Relaxed structures: Fd-3m MgAl2O4(111) on Pnnm OsSb2(010)

2 cells of MgAl2O4(111) on 3 of OsSb2(010), with [1-10] along [100]; the film is strained by +4.4% and −2.0% in the plane and −0.4% along its normal. The learned potential PET-MAD placed the film on the substrate, for up to three pairs of terminations. DFT then relaxed up to 6 Å on each side of the interface, with the rest of the substrate held and the rest of the film rigid, and the same atoms of each slab alone.

The interface (32 Al, 16 Mg, 64 O, 21 Os and 42 Sb atoms), relaxed in r2SCAN+rVV10:
175
Lattice="0 5.95 0 -9.6767 0 0 0 0 56" pbc="T T F"
Sb -8.068 4.148 7.201
Sb -4.842 4.148 7.201
Sb -1.617 4.148 7.201
Os -6.453 5.864 8.437
Os -3.227 5.864 8.437
Os -0.002 5.864 8.437
Sb -8.066 1.901 9.156
Sb -4.84 1.901 9.156
Sb -1.615 1.901 9.156
Sb -6.453 4.85 10.732
Sb -3.227 4.85 10.732
Sb -0.002 4.85 10.732
Os -8.067 2.957 11.635
Os -4.841 2.957 11.635
Os -1.616 2.957 11.635
Sb -6.451 1.079 12.589
Sb -3.226 1.079 12.589
Sb 0 1.079 12.589
Sb -8.064 4.054 14.044
Sb -4.838 4.054 14.044
Sb -1.613 4.054 14.044
Os -6.451 0 14.992
Os -3.226 0 14.992
Os 0 0 14.992
Sb -8.064 1.896 15.94
Sb -4.838 1.896 15.94
Sb -1.613 1.896 15.94
Sb -6.451 4.871 17.396
Sb -3.226 4.871 17.396
Sb 0 4.871 17.396
Os -8.064 2.975 18.344
Os -4.838 2.975 18.344
Os -1.613 2.975 18.344
Sb -6.451 1.079 19.292
Sb -3.226 1.079 19.292
Sb 0 1.079 19.292
Sb -8.064 4.054 20.747
Sb -4.838 4.054 20.747
Sb -1.613 4.054 20.747
Os -6.451 0 21.695
Os -3.226 0 21.695
Os 0 0 21.695
Sb -8.064 1.896 22.643
Sb -4.838 1.896 22.643
Sb -1.613 1.896 22.643
Sb -6.451 4.871 24.099
Sb -3.226 4.871 24.099
Sb 0 4.871 24.099
Os -4.837 2.991 25.001
Os -8.077 2.971 25.085
Os -1.607 2.964 25.088
Sb -9.675 1.081 26.028
Sb -6.445 1.094 25.962
Sb -3.227 1.085 25.997
Sb -4.833 4.129 27.348
Sb -8.089 4.115 27.526
Sb -1.602 4.097 27.469
Os -3.192 0.014 28.312
Os -6.456 5.943 28.35
Os -0.07 5.947 28.371
Sb -4.81 1.926 29.03
Sb -8.108 1.735 29.447
Sb -1.669 1.663 29.894
Al -6.371 5.126 30.657
Mg -0.034 5.026 31.013
O -0.836 0.736 31.687
O -7.976 2.002 31.695
Mg -4.884 2.113 31.658
O -5.703 3.812 31.734
O -7.884 5.038 31.729
O -5.668 0.386 31.825
O -3.016 2.038 31.801
O -0.739 3.44 31.78
O -3.146 5.054 31.858
Al -2.313 3.581 32.724
Al -2.352 0.558 32.808
Al -9.65 2.092 32.76
Al -7.21 3.598 32.834
Al -7.21 0.555 32.855
Al -4.71 5.051 32.863
O -1.538 2.05 33.786
O -6.477 2.079 33.8
O -6.429 5.037 33.826
O -8.702 0.785 33.893
O -8.677 3.338 33.903
O -3.873 3.721 33.913
O -1.668 5.05 33.902
O -3.876 0.393 33.961
Mg -9.526 5.032 34.525
Mg -4.668 2.066 34.592
Al -7.936 2.065 35.138
Al -3.066 5.029 35.146
Mg -1.493 2.055 35.724
Mg -6.329 5.032 35.766
O -2.316 0.385 36.35
O -7.153 0.754 36.351
O -9.338 2.059 36.373
O -7.155 3.36 36.35
O -2.314 3.729 36.351
O -4.5 5.034 36.373
O -4.63 2.058 36.473
O -9.469 5.033 36.473
Al -8.688 0.571 37.45
Al -3.848 0.57 37.452
Al -6.268 2.057 37.452
Al -8.687 3.545 37.452
Al -3.85 3.546 37.45
Al -1.43 5.032 37.452
O -7.906 2.057 38.43
O -3.068 5.032 38.43
O -3.199 2.058 38.53
O -8.037 5.032 38.53
O -0.544 0.387 38.552
O -5.381 0.754 38.553
O -5.382 3.362 38.552
O -0.543 3.729 38.553
Mg -1.381 2.058 39.168
Mg -6.219 5.033 39.168
Al -4.655 2.058 39.768
Al -9.494 5.033 39.768
Mg -7.93 2.058 40.368
Mg -3.092 5.033 40.368
O -8.768 0.385 40.984
O -3.927 0.754 40.985
O -6.113 2.059 41.006
O -3.929 3.36 40.984
O -8.766 3.729 40.985
O -1.274 5.034 41.006
O -1.405 2.058 41.106
O -6.243 5.033 41.106
Al -5.462 0.571 42.084
Al -0.623 0.57 42.085
Al -3.043 2.057 42.086
Al -5.461 3.545 42.085
Al -0.624 3.546 42.084
Al -7.881 5.032 42.086
O -4.68 2.057 43.064
O -9.519 5.032 43.064
O -6.995 0.387 43.186
O -2.155 0.754 43.187
O -9.65 2.058 43.163
O -2.157 3.362 43.186
O -6.994 3.729 43.187
O -4.811 5.032 43.163
Mg -2.985 5.032 43.829
Mg -7.82 2.057 43.886
Al -1.4 2.058 44.401
Al -6.201 5.035 44.406
Mg -4.572 2.06 45.02
Mg -9.526 5.031 45.003
O -5.494 0.409 45.564
O -0.558 0.776 45.558
O -2.761 2.057 45.619
O -0.556 3.334 45.558
O -5.492 3.712 45.568
O -7.705 5.036 45.7
O -2.929 5.03 45.726
O -7.743 2.062 45.933
Al -9.494 2.054 46.644
Al -6.889 0.477 46.726
Al -6.894 3.647 46.725
Al -2.122 0.547 46.793
Al -2.122 3.562 46.794
Al -4.452 5.03 46.875
O -1.31 5.03 47.571
O -3.665 0.452 47.725
O -1.286 2.055 47.675
O -3.666 3.66 47.726
O -6.156 5.035 47.682
O -8.433 0.711 48.02
O -6.171 2.05 48.011
O -8.422 3.414 48.033
Mg -4.279 2.055 48.34
Mg -9.341 5.035 48.287
Al -7.696 2.058 48.773

The strained slab of Fd-3m MgAl2O4(111) alone (32 Al, 16 Mg and 64 O atoms), relaxed in r2SCAN+rVV10:
112
Lattice="0 5.95 0 -9.6767 0 0 0 0 32" pbc="T T F"
Al -6.483 5.056 7.077
Mg -4.78 2.081 7.419
Mg -0.226 5.053 7.457
O -5.779 0.517 7.632
O -5.771 3.65 7.64
O -8.016 5.049 7.763
O -0.838 0.715 8.025
O -0.838 3.442 8.025
O -8.038 2.08 8.06
O -3.23 5.054 8.085
O -3.179 2.079 8.21
Al -0.043 2.079 8.89
Al -2.364 0.618 8.986
Al -7.281 0.714 9.025
Al -7.285 3.451 9.023
Al -2.363 3.539 8.987
Al -4.629 5.052 9.182
O -6.391 5.058 9.765
O -6.446 2.082 10.037
O -1.548 2.079 10.047
O -1.72 5.054 10.133
O -3.911 0.389 10.22
O -8.663 0.755 10.192
O -8.664 3.407 10.192
O -3.91 3.768 10.222
Mg -4.637 2.079 10.776
Mg -9.586 5.056 10.762
Al -7.962 2.082 11.37
Al -3.063 5.055 11.392
Mg -6.338 5.055 11.899
Mg -1.496 2.08 11.955
O -2.324 0.408 12.582
O -7.161 0.777 12.583
O -9.346 2.082 12.605
O -7.163 3.383 12.582
O -2.322 3.752 12.583
O -4.508 5.057 12.605
O -4.638 2.081 12.705
O -9.476 5.056 12.705
Al -8.696 0.593 13.683
Al -3.856 0.593 13.684
Al -6.276 2.079 13.684
Al -8.694 3.568 13.684
Al -3.857 3.568 13.683
Al -1.438 5.054 13.684
O -7.914 2.08 14.662
O -3.075 5.055 14.662
O -0.552 0.41 14.784
O -5.389 0.777 14.786
O -3.206 2.08 14.762
O -5.39 3.385 14.784
O -0.55 3.752 14.786
O -8.045 5.055 14.762
Mg -1.389 2.08 15.401
Mg -6.227 5.055 15.401
Al -4.663 2.081 16.001
Al -9.501 5.056 16.001
Mg -7.938 2.081 16.6
Mg -3.099 5.056 16.6
O -8.775 0.408 17.216
O -3.935 0.777 17.217
O -6.121 2.082 17.239
O -3.937 3.383 17.216
O -8.773 3.752 17.217
O -1.282 5.057 17.239
O -1.412 2.081 17.339
O -6.251 5.056 17.339
Al -5.47 0.593 18.317
Al -0.63 0.593 18.318
Al -3.05 2.079 18.318
Al -5.469 3.568 18.318
Al -0.632 3.568 18.317
Al -7.889 5.054 18.318
O -4.688 2.08 19.296
O -9.527 5.055 19.296
O -7.003 0.41 19.418
O -2.163 0.777 19.42
O -9.658 2.08 19.396
O -2.165 3.385 19.418
O -7.002 3.752 19.42
O -4.819 5.055 19.396
Mg -7.828 2.08 20.119
Mg -2.993 5.055 20.062
Al -1.408 2.08 20.633
Al -6.209 5.057 20.639
Mg -9.534 5.054 21.235
Mg -4.58 2.083 21.252
O -5.501 0.431 21.796
O -0.566 0.799 21.79
O -0.564 3.357 21.79
O -5.5 3.735 21.8
O -2.769 2.08 21.852
O -7.712 5.059 21.933
O -2.936 5.053 21.958
O -7.751 2.085 22.165
Al -9.502 2.076 22.877
Al -6.897 0.5 22.959
Al -2.13 0.57 23.025
Al -2.13 3.585 23.026
Al -6.902 3.669 22.958
Al -4.46 5.053 23.107
O -1.318 5.052 23.804
O -1.293 2.078 23.907
O -6.164 5.058 23.914
O -3.673 0.475 23.958
O -3.674 3.683 23.958
O -6.178 2.072 24.244
O -8.441 0.734 24.252
O -8.43 3.437 24.265
Mg -9.349 5.058 24.52
Mg -4.287 2.078 24.572
Al -7.703 2.08 25.006
